Relaxed structures: amorphous SiO2/HfO2 with an oxide layer of 75% Dy and 25% Bi

Each slab has the added oxide between SiO2 below and HfO2 above. Learned potentials melted, quenched and relaxed it. DFT then relaxed only its middle, for up to 12 steps.

A slab (Bi2Dy6Hf24O108Si24), relaxed in r2SCAN:
164
Lattice="10.5 0 0 0 10.5 0 0 0 30" pbc="T T F"
O 8.34 2.939 5.46
O 9.342 5.638 5.699
O 2.795 9.296 5.89
O 4.373 0.968 6.048
O 0.24 7.899 6.023
O 0.444 3.66 6.058
Si 9.357 4.074 6.146
O 2.63 5.498 6.164
O 7.881 7.636 6.42
O 5.598 9.187 6.47
O 5.832 3.13 6.588
Si 9.432 7.019 6.567
Si 4.148 9.952 6.595
O 2.979 3.093 6.665
Si 1.805 4.212 6.79
O 5.072 6.774 6.758
Si 1.552 8.604 6.763
Si 4.413 2.364 6.896
Si 7.42 2.819 6.868
Si 6.339 7.835 7.034
Si 3.541 6.37 7.213
O 8.438 3.956 7.544
O 2.469 7.542 7.627
O 0.802 9.751 7.626
O 7.462 1.465 7.801
O 9.897 6.681 8.107
O 1.189 4.68 8.246
O 3.784 10.035 8.188
O 4.423 2.023 8.485
O 3.766 5.393 8.487
O 6.7 7.83 8.612
Si 0.62 0.262 8.866
O 9.77 1.144 8.852
O 1.883 1.278 8.866
Si 3.447 0.871 9.049
Si 0.252 5.694 9.107
Si 8.202 1.289 9.256
O 7.941 10.281 9.931
O 9.689 4.864 10.005
Si 4.235 5.285 10.042
O 5.799 5.735 9.977
Si 6.551 7.17 10.116
O 0.952 6.702 10.223
O 0.662 9.844 10.179
O 3.74 0.492 10.565
O 3.825 3.833 10.641
O 7.94 2.006 10.703
O 7.924 6.666 10.868
O 3.625 6.381 11.063
O 5.898 8.308 11.092
Si 8.869 5.383 11.303
Si 8.063 0.485 11.411
Si 0.466 10.053 11.742
Si 0.725 7.02 11.798
O 1.407 3.495 11.906
O 9.573 0.345 12.098
Si 3.427 0.532 12.139
Si 2.992 3.498 12.055
O 8.493 4.224 12.313
O 9.89 6.253 12.312
O 0.162 8.534 12.273
O 1.834 0.105 12.404
O 6.939 10.446 12.374
Si 5.872 9.157 12.492
O 3.577 2.056 12.635
Si 3.454 6.257 12.7
O 1.897 6.777 12.819
O 4.455 9.944 12.778
O 3.516 4.663 13.088
Bi 10.173 3.33 13.486
O 4.373 7.167 13.579
O 6.612 8.32 13.662
Dy 8.644 7.708 13.84
O 0.631 4.816 14.579
O 6.109 5.029 14.795
O 8.526 3.546 15.033
Bi 0.645 9.599 15.187
O 8.309 6.279 15.251
Si 7.591 4.825 15.411
Dy 5.366 7.314 15.485
O 9.195 8.927 15.545
O 1.51 7.71 15.608
O 3.612 1.823 15.885
O 4.022 9.01 15.939
Dy 4.967 3.574 16.021
Hf 1.62 5.651 16.044
O 3.55 5.574 16.121
O 6.345 1.823 16.228
O 6.578 9.28 16.286
Hf 5.2 0.244 16.652
O 0.158 1.813 16.766
O 7.284 4.471 16.996
Dy 8.477 2.424 17.113
O 1.133 9.947 17.11
Hf 2.072 1.927 17.203
Hf 2.696 8.519 17.387
Hf 8.147 8.716 17.435
O 1.967 3.949 17.511
O 6.941 7.064 17.686
O 3.41 0.096 17.759
O 1.708 6.701 17.841
O 9.636 4.101 17.998
O 8.659 0.168 18.08
O 9.61 7.314 18.051
O 4.685 3.91 18.155
O 4.285 7.254 18.164
Hf 8.465 5.645 18.425
O 5.709 0.351 18.625
Hf 3.299 5.429 18.57
Dy 0.287 0.093 19.118
O 7.222 2.434 19.134
O 1.96 1.621 19.197
O 1.927 8.896 19.299
O 7.246 8.91 19.358
Hf 5.837 7.369 19.523
Dy 0.541 3.696 19.61
Hf 3.832 0.29 19.673
Hf 7.518 0.48 19.694
O 6.974 5.487 19.736
Hf 0.597 7.25 19.651
Hf 5.853 3.727 19.766
O 1.828 5.474 19.918
O 9.681 1.788 20.08
O 4.581 5.549 20.145
O 9.764 5.623 20.092
O 4.606 2.078 20.213
O 9.944 8.904 20.173
O 4.61 8.975 20.178
O 2.979 0.247 21.767
O 8.23 0.246 21.756
O 2.979 3.745 21.766
O 8.231 3.745 21.756
O 2.981 7.244 21.767
O 8.232 7.245 21.756
O 0.257 0.24 21.957
O 5.505 0.241 21.961
O 0.258 3.742 21.956
O 5.505 3.74 21.961
O 0.259 7.242 21.954
O 5.506 7.24 21.959
Hf 9.644 1.991 22.241
Hf 9.644 5.491 22.241
Hf 9.645 8.991 22.241
Hf 4.392 1.991 22.253
Hf 4.392 5.49 22.253
Hf 4.394 8.99 22.251
Hf 1.727 0.24 23.349
Hf 6.981 0.239 23.343
Hf 1.727 3.74 23.349
Hf 6.981 3.74 23.343
Hf 1.727 7.24 23.348
Hf 6.981 7.239 23.342
O 3.022 1.994 23.725
O 8.274 1.993 23.713
O 3.022 5.491 23.724
O 8.274 5.493 23.711
O 3.022 8.993 23.723
O 8.273 8.992 23.71
O 0.581 1.991 23.769
O 5.835 1.99 23.774
O 0.58 5.492 23.77
O 5.834 5.49 23.774
O 0.58 8.989 23.771
O 5.834 8.989 23.774

A slab (Bi2Dy6Hf24O108Si24), relaxed in r2SCAN:
164
Lattice="10.5 0 0 0 10.5 0 0 0 29" pbc="T T F"
O 6.88 1.986 5.146
O 9.453 3.037 5.135
O 0.9 5.006 5.239
O 8.8 5.603 5.36
O 7.811 8.13 5.381
O 8.746 0.333 5.519
O 3.539 5.602 5.537
O 6.226 5.941 5.639
Si 8.409 1.913 5.722
O 1.839 7.519 5.75
O 4.389 0.881 5.798
O 4.967 3.49 5.845
Si 9.922 4.499 5.755
Si 2.026 5.938 6.003
Si 7.684 6.596 5.982
Si 5.539 1.998 6.069
O 10.185 8.838 6.068
Si 8.664 9.329 6.129
O 2.057 10.131 6.05
Si 4.941 5.082 6.155
Si 1.22 8.806 6.492
Si 3.386 0.126 6.84
O 8.416 2.32 7.293
O 10.035 4.465 7.384
O 3.985 9.291 7.525
O 5.978 1.661 7.614
O 1.813 5.718 7.604
O 7.998 6.759 7.597
O 8.048 9.364 7.649
O 4.933 5.23 7.759
O 3.024 1.074 8.083
O 1.264 8.725 8.114
O 1.68 3.224 8.181
Si 0.859 4.606 8.298
O 5.887 7.891 8.308
Si 7.259 2.281 8.408
Si 7.469 8.053 8.449
Si 4.512 8.521 8.827
Si 2.804 2.368 8.964
O 6.73 3.713 9.038
Si 5.208 4.313 9.03
O 4.211 3.082 9.067
O 3.532 7.33 9.301
O 9.802 10.023 9.361
Si 0.623 9.109 9.538
O 7.841 1.404 9.628
O 0.454 4.995 9.82
O 7.903 7.99 9.976
O 4.782 9.425 10.176
Si 9.097 0.653 10.327
O 4.792 5.189 10.321
O 0.37 7.701 10.312
O 10.355 1.758 10.507
O 2.389 2.048 10.491
O 1.557 10.052 10.49
Si 3.82 6.458 10.635
Si 0.77 6.235 10.878
Si 1.28 1.035 11.089
O 2.361 6.072 11.186
O 4.741 7.268 11.682
Si 4.987 8.913 11.73
O 8.811 0.066 11.758
Dy 8.386 8.433 12.012
O 10.367 5.877 12.147
Dy 10.295 3.474 12.283
Bi 6.717 4.859 12.441
O 6.354 9.22 12.467
O 1.092 1.216 12.66
O 3.728 9.394 12.661
O 8.298 3.618 12.762
O 7.601 6.617 13.101
O 10.355 8.537 13.296
O 1.414 4.306 13.476
O 2.537 7.299 14.056
Si 3.369 8.659 14.078
Dy 0.571 6.609 14.284
Bi 0.429 10.269 14.313
O 5.783 4.868 14.427
O 10.197 3.029 14.72
Si 1.314 3.623 14.921
O 2.463 9.77 14.889
Dy 6.599 7.044 14.989
O 4.743 8.464 14.969
O 2.188 2.354 15.301
O 7.612 9.029 15.332
O 4.937 1.849 15.429
Dy 5.873 10.387 15.485
O 7.751 1.86 15.704
Si 8.943 2.998 15.758
Hf 5.966 3.451 15.811
O 8.056 4.351 15.802
O 1.402 4.917 15.909
O 8.663 6.681 15.981
O 0.335 8.509 16.002
Hf 9.009 8.569 16.687
Hf 3.207 1.717 16.932
O 4.319 3.827 16.997
O 4.19 10.387 17.035
Dy 2.488 8.888 17.14
O 9.591 2.754 17.232
O 6.278 6.579 17.243
O 6.664 0.045 17.531
O 1.649 0.357 17.495
Hf 8.045 5.538 17.631
O 6.854 3.428 17.732
Hf 2.65 4.983 17.713
O 1.801 6.811 17.678
O 1.871 3.188 17.831
O 9.299 10.314 17.768
Hf 8.026 1.478 18.048
O 9.044 7.407 18.376
O 9.657 5.008 18.716
O 4.135 8.504 18.735
O 4.293 1.805 18.764
Hf 5.274 10.313 18.939
Hf 0.354 0.134 19.068
Hf 0.241 3.274 19.057
Hf 5.358 3.515 19.091
O 4.208 5.299 19.055
Hf 0.329 6.798 19.089
Hf 5.464 7.022 19.093
O 1.11 8.733 19.383
O 9.448 1.706 19.467
O 1.498 5.083 19.538
O 6.811 5.301 19.513
O 6.689 1.656 19.583
O 6.557 8.702 19.574
O 1.464 1.678 19.684
O 0.262 3.43 21.194
O 5.513 3.435 21.202
O 0.261 6.934 21.194
O 5.513 6.935 21.201
O 0.263 10.435 21.198
O 5.514 10.437 21.202
O 2.793 3.437 21.389
O 8.041 3.437 21.395
O 2.792 6.935 21.394
O 8.042 6.938 21.401
O 2.793 10.434 21.393
O 8.043 10.44 21.396
Hf 1.678 1.684 21.675
Hf 6.927 1.688 21.685
Hf 1.68 5.183 21.676
Hf 6.93 5.187 21.686
Hf 1.68 8.685 21.677
Hf 6.931 8.689 21.684
Hf 4.263 3.435 22.785
Hf 9.518 3.435 22.783
Hf 4.266 6.934 22.786
Hf 9.52 6.935 22.785
Hf 4.266 10.434 22.785
Hf 9.517 10.437 22.785
O 0.315 1.686 23.154
O 3.121 1.687 23.201
O 5.563 1.685 23.162
O 8.372 1.688 23.209
O 0.316 5.183 23.151
O 3.121 5.184 23.206
O 5.564 5.186 23.16
O 8.374 5.186 23.212
O 0.316 8.68 23.153
O 3.121 8.686 23.207
O 5.564 8.684 23.157
O 8.374 8.691 23.211

A slab (Bi2Dy6Hf24O108Si24), relaxed in r2SCAN:
164
Lattice="10.5 0 0 0 10.5 0 0 0 30" pbc="T T F"
O 8.882 0.385 5.279
O 0.942 1.291 5.373
O 3.593 0.827 5.506
O 0.524 9.231 5.502
O 6.196 0.616 5.592
O 0.556 6.672 5.734
Si 10.387 0.167 5.859
O 2.601 3.229 6.015
Si 7.65 1.052 6.125
Si 2.325 1.642 6.115
O 7.774 2.646 6.072
O 9.667 4.363 6.231
O 2.803 8.039 6.238
O 5.389 7.23 6.421
Si 1.197 8.036 6.354
Si 4.857 0.524 6.49
O 7.023 5.058 6.495
O 4.294 5.002 6.826
Si 0.125 5.529 6.8
Si 8.195 3.984 6.851
Si 5.708 5.776 7.083
Si 4.173 8.086 7.099
Si 2.924 4.26 7.23
O 4.696 9.592 7.191
O 10.269 0.291 7.47
O 1.544 5.079 7.46
O 7.701 0.554 7.677
O 2.305 1.253 7.718
O 4.858 1.587 7.748
O 9.619 6.216 7.894
O 0.794 8.129 7.952
O 8.339 3.732 8.448
O 8.791 8.791 8.374
Si 8.999 10.402 8.38
Si 3.509 1.893 8.625
O 3.242 3.494 8.635
O 3.883 7.493 8.593
Si 9.894 7.629 8.63
O 5.988 5.991 8.671
Si 5.053 6.964 9.572
O 9.357 0.246 9.897
Si 8.39 3.736 10.093
O 3.698 1.452 10.187
O 10.072 7.526 10.211
O 5.939 8.123 10.285
O 2.139 9.908 10.3
O 9.935 4.02 10.544
O 7.977 2.272 10.708
O 4.258 6.153 10.705
O 7.357 4.745 10.811
O 1.797 5.2 10.973
Si 8.405 0.783 11.126
Si 3.188 0.227 11.153
O 7.065 10.366 11.212
Dy 0.446 9.115 11.265
Si 6.018 9.173 11.533
Si 2.892 6.221 11.622
Si 0.519 4.451 11.664
O 4.512 9.835 11.737
O 2.393 7.7 12.003
O 9.45 0.512 12.297
Bi 6.418 5.467 12.547
O 2.525 0.578 12.623
O 1.012 3.194 12.587
O 10.415 5.619 12.655
O 6.448 8.37 12.876
O 3.49 5.522 12.954
Bi 3.384 3.472 13.273
O 0.599 9.206 13.444
O 8.068 5.045 13.727
Dy 2.956 9.044 13.685
Dy 0.345 1.21 13.806
Si 9.573 5.485 14.011
O 5.426 4.1 14.1
O 9.625 6.84 14.935
O 2.54 4.218 14.992
O 10.224 4.36 14.993
Dy 6.775 8.358 15.024
O 9.1 1.397 15.08
O 4.621 8.513 15.189
O 2.082 7.711 15.319
Hf 0.209 8.603 15.316
O 1.315 10.346 15.517
O 8.752 9.358 15.633
O 6.702 0.256 15.721
O 4.043 0.985 15.704
Si 1.128 3.919 15.695
O 1.112 2.314 15.817
O 6.639 6.321 15.801
Hf 5.65 4.675 16.036
Si 8.379 0.411 16.069
Si 5.49 1.125 16.4
O 5.862 2.679 16.627
Hf 3.577 7.59 16.628
Hf 2.312 0.99 16.803
O 4.016 5.559 16.809
O 1.057 4.804 17.049
Dy 9.596 6.093 17.204
O 0.178 8.176 17.339
O 3.064 9.473 17.561
O 8.539 0.659 17.67
O 5.375 0.625 17.964
O 2.811 2.749 18.029
O 6.168 4.668 18.124
O 7.9 7.352 18.12
O 2.347 6.947 18.237
O 5.159 7.965 18.214
O 8.995 4.337 18.254
Hf 2.604 4.989 18.384
O 1.431 0.52 18.591
Hf 1.418 8.839 18.798
Hf 6.273 6.413 18.907
Dy 5.421 2.731 19.026
Hf 4.519 9.68 19.141
O 10.232 6.438 19.464
Hf 8.817 0.829 19.655
Hf 1.867 2.188 19.792
O 1.329 4.214 19.78
O 3.984 4.386 19.779
Hf 8.914 7.952 19.794
O 10.233 9.473 19.781
O 10.293 2.229 19.946
Hf 9.794 4.405 19.934
O 3.703 1.013 19.956
O 3.087 8.531 20.036
O 7.356 2.256 20.082
O 7.596 9.629 20.133
O 7.701 6.165 20.291
O 5.28 6.327 21.012
O 5.217 9.674 21.13
O 5.181 2.738 21.387
O 8.685 4.297 21.74
O 8.626 0.87 21.819
O 2.66 2.596 21.801
Hf 4.208 4.549 21.834
O 8.619 7.929 21.826
O 2.875 6.215 21.95
Hf 4.027 7.97 21.877
Hf 4.214 0.939 21.98
O 2.882 9.759 22.077
Hf 7.112 2.695 22.187
Hf 7.111 6.199 22.186
Hf 7.112 9.696 22.19
O 6.222 0.946 22.812
O 0.197 2.686 22.843
O 6.223 4.447 22.805
O 0.196 6.192 22.846
O 6.221 7.946 22.813
O 0.196 9.69 22.854
Hf 9.636 4.445 23.546
Hf 9.634 0.944 23.559
Hf 9.634 7.944 23.555
O 3.274 0.942 23.732
O 3.276 4.446 23.731
O 3.278 7.944 23.743
Hf 1.948 2.691 23.779
Hf 1.949 6.193 23.781
Hf 1.949 9.69 23.785
O 8.42 2.694 23.906
O 8.418 6.188 23.902
O 8.417 9.69 23.912
O 0.908 0.945 24.628
O 0.909 4.439 24.619
O 0.907 7.939 24.626

A slab (Bi2Dy6Hf24O108Si24), relaxed in r2SCAN:
164
Lattice="10.5 0 0 0 10.5 0 0 0 29" pbc="T T F"
O 8.595 2.858 5.018
O 0.786 3.398 5.194
O 10.207 0.818 5.282
O 5.875 2.416 5.339
O 2.65 5.409 5.356
O 3.262 2.797 5.493
Si 10.053 2.413 5.62
O 3.583 8.041 5.566
O 1.741 9.798 5.558
O 4.184 0.282 5.778
Si 7.246 3.088 5.919
Si 2.167 3.931 5.897
Si 4.482 1.883 6.023
O 9.866 8.601 5.976
O 5.073 6.066 6.13
Si 0.245 10.005 6.092
O 7.181 4.684 6.201
Si 3.532 6.531 6.17
O 7.477 7.368 6.168
Si 3.209 9.513 6.154
Si 6.567 6.095 6.705
Si 8.673 8.107 7
O 10.048 2.59 7.23
O 7.49 2.323 7.328
O 2.063 4.099 7.532
O 4.572 2.184 7.612
O 2.935 6.519 7.691
O 0.291 10.341 7.682
O 3.147 9.309 7.756
O 8.343 9.506 7.795
Si 8.811 2.454 8.25
O 6.499 6.269 8.326
O 8.938 7.068 8.269
Si 2.335 5.307 8.602
Si 9.527 10.202 8.692
Si 4.308 2.834 9.07
O 8.952 1.131 9.151
O 8.835 3.728 9.207
Si 7.662 6.855 9.331
Si 3.186 9.14 9.345
O 3.761 4.659 9.406
O 1.026 5.534 9.413
O 4.461 8.184 9.502
O 2.973 2.428 9.818
O 5.717 2.742 9.843
O 1.855 8.461 9.951
O 9.883 9.295 9.997
O 3.441 0.019 10.114
O 6.897 7.967 10.252
O 8.221 5.876 10.457
Si 8.751 4.383 10.669
Si 5.35 7.871 10.8
Si 2.589 1.194 10.853
Si 0.545 8.621 10.921
O 1.006 1.026 10.953
Si 0.824 5.622 11.036
Si 3.95 5.115 11.106
O 4.993 6.305 11.151
O 0.167 7.053 11.268
Si 6.118 2.963 11.439
O 10.223 4.474 11.386
O 7.59 3.655 11.517
O 2.409 5.455 11.503
O 4.768 3.928 11.841
O 4.823 8.706 12.045
O 3.055 1.406 12.371
O 0.778 9.172 12.424
O 6.062 1.857 12.552
Dy 0.89 0.833 13.128
O 9.145 0.44 13.526
O 6.811 9.29 13.69
O 2.787 4.192 13.82
Dy 4.41 2.449 13.873
Hf 4.824 9.113 13.984
O 0.367 2.82 14.075
Si 8.124 9.941 14.335
O 10.219 6.342 14.419
Bi 8.214 6.479 14.469
O 2.828 9.491 14.475
Dy 0.674 8.332 14.588
Si 1.736 3.375 14.729
O 8.999 8.663 14.832
O 2.528 1.936 15.022
O 4.872 0.427 15.107
Bi 8.797 2.305 15.13
O 7.861 4.245 15.129
O 4.817 7.47 15.067
O 5.026 4.104 15.23
Dy 3.399 5.716 15.434
O 7.59 0.455 15.53
O 0.841 10.482 15.79
Hf 2.948 0.234 16.113
O 1.664 4.292 16.057
O 1.704 7.281 16.215
O 7.274 6.261 16.52
Hf 6.418 4.381 16.602
Hf 6.08 0.585 16.996
O 6.964 2.433 17.014
O 4.3 1.671 17.312
O 4.186 9.428 17.31
O 9.55 2.149 17.397
O 4.564 5.587 17.354
Dy 5.735 7.58 17.4
O 6.935 9.313 17.371
O 9.64 9.064 17.576
Hf 0.175 0.355 17.704
O 10.031 5.805 17.7
Dy 0.521 3.809 17.836
Hf 0.598 7.539 17.888
O 1.729 1.657 17.982
O 1.594 9.504 18.274
O 7.279 4.29 18.615
O 7.106 0.675 18.942
Hf 3.423 2.256 19.007
Hf 8.148 2.4 18.96
O 2.257 4.088 18.957
O 2.175 7.087 18.998
Hf 8.212 9.244 19.016
Hf 3.568 5.577 19.143
Hf 8.536 5.837 19.088
O 7.291 7.406 19.073
Hf 3.322 9.064 19.122
O 9.646 0.444 19.503
O 4.607 7.477 19.471
O 4.114 0.396 19.621
O 4.641 3.842 19.587
O 9.618 3.886 19.584
O 9.8 7.513 19.624
O 3.276 2.186 21.209
O 8.527 2.191 21.203
O 3.272 5.689 21.207
O 8.521 5.691 21.204
O 3.275 9.189 21.21
O 8.524 9.183 21.207
O 0.552 2.184 21.405
O 5.804 2.186 21.396
O 0.55 5.686 21.41
O 5.8 5.686 21.397
O 0.552 9.179 21.408
O 5.801 9.186 21.398
Hf 4.685 0.436 21.691
Hf 9.939 0.433 21.69
Hf 4.686 3.935 21.688
Hf 9.937 3.935 21.691
Hf 4.685 7.435 21.687
Hf 9.936 7.433 21.697
Hf 2.023 2.183 22.794
Hf 7.273 2.186 22.786
Hf 2.024 5.683 22.796
Hf 7.27 5.685 22.788
Hf 2.023 9.182 22.797
Hf 7.271 9.184 22.789
O 0.874 0.431 23.22
O 3.317 0.438 23.166
O 6.124 0.436 23.215
O 8.565 0.438 23.157
O 0.875 3.934 23.221
O 3.316 3.934 23.161
O 6.123 3.935 23.214
O 8.564 3.938 23.159
O 0.876 7.433 23.227
O 3.319 7.435 23.163
O 6.124 7.436 23.212
O 8.565 7.434 23.168

A slab (Bi2Dy6Hf24O108Si24), relaxed in r2SCAN:
164
Lattice="10.5 0 0 0 10.5 0 0 0 29" pbc="T T F"
O 2.804 2.815 5.084
O 8.186 3.61 5.065
O 5.684 2.677 5.231
O 4.209 0.537 5.295
O 9.304 6.249 5.322
O 7.726 0.898 5.449
O 0.268 4.088 5.405
O 0.856 7.983 5.506
Si 4.201 2.12 5.657
Si 7.235 2.443 5.74
Si 9.264 4.665 5.738
O 8.827 8.846 5.748
O 6.186 9.282 5.727
O 3.549 8.567 5.815
Si 1.425 3.113 5.976
Si 9.853 7.605 6.058
Si 4.667 9.713 6.115
Si 7.643 9.903 6.141
O 0.707 1.694 6.369
Si 2.077 8.446 6.49
O 1.689 9.894 7.095
O 4.124 2.274 7.263
O 8.797 4.752 7.293
O 7.365 2.613 7.362
O 1.978 3.761 7.361
Si 0.971 0.713 7.652
O 2.145 7.383 7.723
O 10.065 7.369 7.684
O 4.688 10.034 7.704
O 7.71 10.076 7.751
Si 2.926 2.761 8.23
Si 7.881 3.848 8.28
O 10.11 0.345 8.415
Si 6.151 10.113 8.561
O 1.993 1.491 8.659
Si 0.854 7.152 8.687
O 6.877 4.74 9.193
O 8.841 3.056 9.344
O 3.606 3.676 9.335
O 6.266 8.754 9.446
O 5.904 0.85 9.618
O 1.165 5.886 9.643
O 0.661 8.51 9.611
Si 10.241 9.849 9.758
O 8.759 9.343 10.175
O 7.923 6.833 10.362
Si 7.503 8.376 10.41
Si 7.152 5.4 10.696
O 0.368 0.256 10.93
O 3.518 1.631 10.947
Si 3.752 3.288 10.884
Si 9.287 3.322 10.871
O 0.347 3.753 10.853
Si 5.154 1.377 10.966
Si 1.301 5.028 11.04
O 5.362 3.014 11.269
O 8.303 4.487 11.432
O 2.763 4.388 11.552
O 5.926 5.684 11.664
O 9.213 2.047 11.862
O 7.059 8.696 11.956
O 5.589 0.454 12.2
O 0.773 5.954 12.235
Si 10.34 0.925 12.327
Si 6.14 9.642 12.95
O 2.814 7.397 13.078
O 9.634 10.252 13.184
O 0.914 1.431 13.401
O 4.944 8.632 13.35
Si 1.417 6.668 13.56
Dy 8.838 8.304 13.574
Dy 5.55 6.249 13.732
O 0.423 7.858 13.969
O 7.099 9.968 14.15
Si 3.536 8.37 14.197
O 7.537 6.641 14.255
O 1.747 5.587 14.701
O 2.751 9.63 14.702
Bi 5.844 2.674 14.781
Dy 0.696 10.23 14.887
Bi 9.826 3.237 15.129
O 7.87 2.481 15.295
O 5.07 4.675 15.301
O 4.061 7.276 15.284
O 9.208 8.804 15.7
O 10.352 1.42 16.198
Dy 7.678 10.382 16.239
O 5.596 1.396 16.343
Dy 3.146 5.599 16.301
Dy 8.136 6.846 16.348
O 9.66 4.972 16.407
O 6.563 8.468 16.566
O 1.328 3.318 17.926
O 1.465 6.684 17.885
O 6.808 6.34 18.049
O 1.317 10.131 17.962
O 4.044 3.446 18.087
O 4.209 6.613 18.096
O 4.161 10.154 18.147
O 9.265 10.2 18.123
O 6.585 3.269 18.208
O 9.395 6.876 18.209
Hf 5.48 8.532 18.229
O 6.634 10.395 18.192
Hf 0.127 1.477 18.31
O 9.354 3.126 18.266
Hf 0.057 4.923 18.316
Hf 5.399 1.543 18.412
Hf 0.176 8.501 18.498
Hf 5.495 4.911 18.677
Hf 2.682 3.259 19.594
Hf 2.781 6.727 19.644
Hf 2.78 10.203 19.586
O 1.625 1.474 19.705
Hf 7.991 3.177 19.726
Hf 8.012 6.682 19.734
O 6.881 8.415 19.709
Hf 7.998 10.259 19.73
O 1.608 5.008 19.812
O 1.602 8.44 19.878
O 4.1 1.512 20.041
O 6.839 1.499 19.977
O 9.406 1.396 20.112
O 9.393 5.004 20.052
O 4.124 8.422 20.078
O 9.414 8.517 20.145
O 4.121 5 20.172
O 6.856 4.954 20.152
O 2.987 3.216 21.791
O 8.238 3.224 21.794
O 2.992 6.721 21.79
O 8.24 6.72 21.796
O 2.99 10.227 21.794
O 8.241 10.22 21.795
O 0.265 3.221 21.99
O 5.516 3.219 21.988
O 0.268 6.719 21.984
O 5.518 6.722 21.992
O 0.267 10.22 21.992
O 5.52 10.221 21.985
Hf 4.401 1.469 22.278
Hf 9.653 1.47 22.279
Hf 4.405 4.97 22.274
Hf 9.652 4.97 22.279
Hf 4.406 8.472 22.276
Hf 9.654 8.469 22.279
Hf 1.739 3.219 23.378
Hf 6.986 3.219 23.378
Hf 1.74 6.718 23.373
Hf 6.99 6.72 23.381
Hf 1.74 10.22 23.38
Hf 6.989 10.22 23.378
O 8.281 1.472 23.749
O 3.034 4.969 23.744
O 3.034 8.472 23.746
O 0.591 1.471 23.806
O 3.032 1.472 23.754
O 5.84 1.469 23.805
O 0.593 4.973 23.804
O 5.841 4.97 23.803
O 8.283 4.972 23.754
O 0.593 8.467 23.805
O 5.842 8.474 23.806
O 8.284 8.47 23.752

A slab (Bi2Dy6Hf24O108Si24), relaxed in r2SCAN:
164
Lattice="10.5 0 0 0 10.5 0 0 0 29" pbc="T T F"
O 7.322 1.73 5.056
O 6.641 9.567 5.136
O 9.236 10.458 5.165
O 7.495 7.1 5.322
O 0.609 8.67 5.281
O 7.77 4.581 5.374
O 1.306 0.767 5.524
Si 7.697 0.242 5.608
O 10.034 6.24 5.587
O 4.83 7.526 5.723
O 2.22 6.694 5.781
Si 0.179 10.134 5.819
Si 6.352 8.117 5.868
O 3.028 2.708 5.995
Si 7.357 3.101 5.962
Si 8.454 5.959 5.964
O 4.219 4.967 6.084
Si 0.727 7.261 6.082
Si 3.73 6.478 6.348
O 5.844 3.1 6.58
Si 1.938 1.7 6.696
Si 4.263 3.494 6.751
O 8.655 2.882 6.891
O 7.672 0.173 7.242
O 0.143 10.117 7.449
O 0.671 2.4 7.497
O 6.643 8.289 7.451
O 8.443 6.073 7.597
O 0.541 7.594 7.682
O 2.887 0.908 7.783
O 3.634 6.554 7.946
Si 9.725 2.888 8.078
O 3.903 3.24 8.343
Si 7.491 9.409 8.251
Si 0.024 8.908 8.53
O 10.012 4.357 8.713
O 8.917 8.826 8.718
Si 3.657 1.723 8.991
Si 9.017 5.58 9.03
O 4.919 0.756 9.263
O 9.312 2.046 9.413
Si 3.605 7.121 9.454
O 4.144 8.661 9.482
O 6.746 9.648 9.64
O 7.712 5.09 9.846
O 9.93 6.563 9.939
O 0.643 8.926 10.005
Si 5.163 9.818 10.028
O 2.126 6.865 10.088
O 4.557 6.188 10.346
O 2.975 1.86 10.464
Si 0.682 7.326 10.628
Si 9.426 2.385 11.021
O 0.25 3.342 11.31
Si 7.273 4.609 11.343
O 5.68 4.205 11.44
O 8.043 3.142 11.533
O 5.25 9.947 11.597
Si 4.446 5.263 11.666
O 9.313 0.954 11.768
O 2.948 4.515 11.827
Si 2.99 1.282 12.021
O 2.3 10.365 12.116
O 0.443 7.56 12.172
Si 1.517 3.732 12.284
Dy 0.281 9.783 12.32
Dy 6.876 0.669 12.374
O 7.604 5.77 12.379
O 4.438 1.546 12.78
O 2.029 2.316 12.871
O 4.644 6.196 12.986
O 7.522 9.46 13.364
O 1.055 4.653 13.517
Dy 6.793 7.29 13.658
O 6.463 1.743 14.335
Si 4.849 2.113 14.278
O 4.811 3.711 14.39
Dy 3.133 5.329 14.416
O 0.014 10.065 14.376
Hf 10.004 5.796 14.505
O 8.738 4.345 14.555
O 8.827 7.391 14.586
O 1.488 6.832 14.926
Dy 8.393 9.603 15.343
O 4.018 1.426 15.485
Dy 6.979 3.79 15.47
O 6.297 5.909 15.578
O 6.545 8.418 15.885
Bi 0.785 0.415 16.071
O 9.233 1.223 16.131
O 3.374 4.97 16.447
O 10.244 5.669 16.505
Si 6.474 7.045 16.706
Hf 1.107 7.516 16.684
O 10.188 9.108 16.76
O 2.401 9.175 16.903
Bi 3.92 1.674 17.628
O 7.894 3.672 17.577
O 7.704 6.771 17.763
O 5.241 3.416 17.933
O 5.247 7.033 17.892
Hf 8.916 1.788 18.03
O 2.53 6.864 18.028
O 7.806 10.431 18.015
O 5.008 10.279 18.147
Hf 3.717 5.033 18.32
Hf 9.199 5.228 18.273
O 10.353 7.221 18.387
Hf 3.759 8.628 18.356
O 10.253 3.368 18.507
O 2.635 3.3 18.58
Hf 9.401 9.195 18.731
O 10.291 0.528 18.762
Hf 6.433 3.453 19.635
Hf 6.403 10.454 19.621
O 7.659 1.83 19.685
Hf 6.552 6.952 19.72
Hf 1.208 3.785 19.82
O 7.667 5.179 19.769
Hf 1.296 7.184 19.85
O 2.531 8.716 19.819
O 7.68 8.652 19.8
O 5.115 5.22 20.027
O 2.377 5.366 19.962
O 5.167 1.708 20.128
O 10.338 5.303 20.121
O 5.167 8.597 20.098
O 10.376 8.652 20.336
O 0.999 3.439 21.834
O 6.247 3.444 21.828
O 1.001 6.945 21.833
O 6.248 6.941 21.826
O 1 10.441 21.838
O 6.249 10.441 21.827
O 3.718 3.442 22.019
O 8.973 3.443 22.027
O 3.723 6.943 22.027
O 8.971 6.945 22.022
O 3.721 10.445 22.02
O 8.974 10.442 22.027
Hf 4.838 1.694 22.307
Hf 10.09 1.693 22.319
Hf 4.835 5.192 22.309
Hf 10.086 5.195 22.313
Hf 4.838 8.694 22.307
Hf 10.09 8.692 22.318
Hf 2.252 3.441 23.417
Hf 7.499 3.442 23.414
Hf 2.252 6.942 23.418
Hf 7.499 6.942 23.412
Hf 2.256 10.442 23.419
Hf 7.502 10.441 23.413
O 0.957 1.694 23.795
O 3.401 1.692 23.836
O 6.206 1.695 23.78
O 8.646 1.692 23.84
O 0.954 5.197 23.785
O 3.396 5.188 23.838
O 6.201 5.193 23.784
O 8.644 5.195 23.837
O 0.96 8.691 23.793
O 3.402 8.695 23.837
O 6.206 8.693 23.781
O 8.648 8.69 23.84
